Cs2LiTiCl6 (P-3m1)

This crystal was modelled from K2LiTiCl6 (P-3m1; itself a constructed crystal) by replacing K by Cs.

The DFT code relaxed the cell in HSE06, with the DFT code's soft PAW datasets, plane waves to 420 eV, Gaussian smearing of 0.1 eV. A copy was also relaxed with r2SCAN and the machine-learned potential SevenNet-0.

Computing times, on virtual CPUs of a shared AMD EPYC server
Method | k-points | One run
HSE06 | 5×5×5 | 97 s on 8 CPUs
r2SCAN | 5×5×5 | 84 s on 1 CPU
r2SCAN (second run) | 5×5×5 | 2.1 min on 2 CPUs
PBEsol0 | 3×3×3 | 55 s on 2 CPUs
SevenNet-0 | n/a | under 1 s on 1 CPU
One run is the wall time to compute the 10-atom cell from scratch, at fixed geometry with those k-points, plus any analysis of its bands, orbitals and charges, which differs between methods.

Bulk Cs2LiTiCl6 was computed with parallel spins. At its relaxed geometry under PBEsol, the lower of two antiparallel starts ends within 15 meV per magnetic atom, so the true order is left open.

data_Cs2LiTiCl6
_symmetry_space_group_name_H-M 'P-3m1'
_symmetry_Int_Tables_number 164
_cell_length_a 7.39
_cell_length_b 7.39
_cell_length_c 6.115
_cell_angle_alpha 90
_cell_angle_beta 90
_cell_angle_gamma 120
loop_
_atom_site_label
_atom_site_fract_x
_atom_site_fract_y
_atom_site_fract_z
Li1 0 0 0
Cl1 0.1535 0.3071 0.2665
Cs1 0.6667 0.3333 0.2522
Ti1 0 0 0.5

Property | Method and value
Band gap (eV) | HSE06 gives 2.60, r2SCAN gives 0.61
Formation energy (eV/atom) | HSE06 gives −2.073, r2SCAN gives −2.186, SevenNet-0 gives −1.935
Spin moment per atom (μB) | HSE06 gives 0.10, r2SCAN gives 0.10
Volume per atom (Å³) | HSE06 gives 28.92, r2SCAN gives 27.85, SevenNet-0 gives 29.14
Bulk modulus (GPa) | SevenNet-0 gives 12

The hybrid PBEsol0 in a DFT program disagrees on the band gap, giving 3.26 eV. PBEsol+DMFT in the program w2dynamics has no result, as its self-consistent loop didn't settle.

At 0 K, PBEsol in a DFT program finds no imaginary vibration at the zone centre.